Relaxed point defects in NiSi2 (Fm-3m)

Each is one defect in a periodic cell, named by the atoms that it adds and removes. Nearby atoms may have rearranged, and its site needn't be the most stable one. Unless it was free, the lattice is the bulk crystal's, which may come from another functional.

Sn in place of one Ni atom (Ni15Si32Sn), relaxed in r2SCAN:
48
Lattice="-5.3845 5.3845 -5.3845 5.3845 5.3845 -5.3845 5.3845 -5.3845 -5.3845" pbc="T T T"
Si 4.057 4.057 -12.1
Ni 2.747 2.747 -10.769
Si 4.054 1.327 -9.442
Si 6.715 1.327 -9.442
Si 1.327 4.054 -9.442
Si 4.057 4.057 -9.438
Si 1.327 6.715 -9.442
Si 1.504 1.504 -9.265
Ni 5.384 2.637 -8.132
Ni 2.637 5.384 -8.132
Ni 2.747 0 -8.021
Ni 8.021 0 -8.021
Ni 0 2.747 -8.021
Ni 0 8.021 -8.021
Si 3.881 3.881 -6.888
Si 1.327 -1.327 -6.715
Si 4.057 -1.331 -6.712
Si 6.712 -1.331 -6.712
Si -1.327 1.327 -6.715
Si 1.327 1.327 -6.715
Si 4.057 1.331 -6.712
Si 6.712 1.331 -6.712
Si -1.331 4.057 -6.712
Si 1.331 4.057 -6.712
Si -1.331 6.712 -6.712
Si 1.331 6.712 -6.712
Ni 2.637 -2.637 -5.384
Ni 0 0 -5.384
Ni 5.384 0 -5.384
Ni -2.637 2.637 -5.384
Ni 2.637 2.637 -5.384
Ni 0 5.384 -5.384
Si 1.327 -1.327 -4.054
Si 4.057 -1.331 -4.057
Si -1.327 1.327 -4.054
Si 1.327 1.327 -4.054
Si 4.057 1.331 -4.057
Si -1.331 4.057 -4.057
Si 1.331 4.057 -4.057
Si 3.881 -3.881 -3.881
Si -3.881 3.881 -3.881
Si 3.881 3.881 -3.881
Ni 2.747 0 -2.747
Ni 0 2.747 -2.747
Si 1.504 -1.504 -1.504
Si -1.504 1.504 -1.504
Si 1.504 1.504 -1.504
Sn 0 0 0
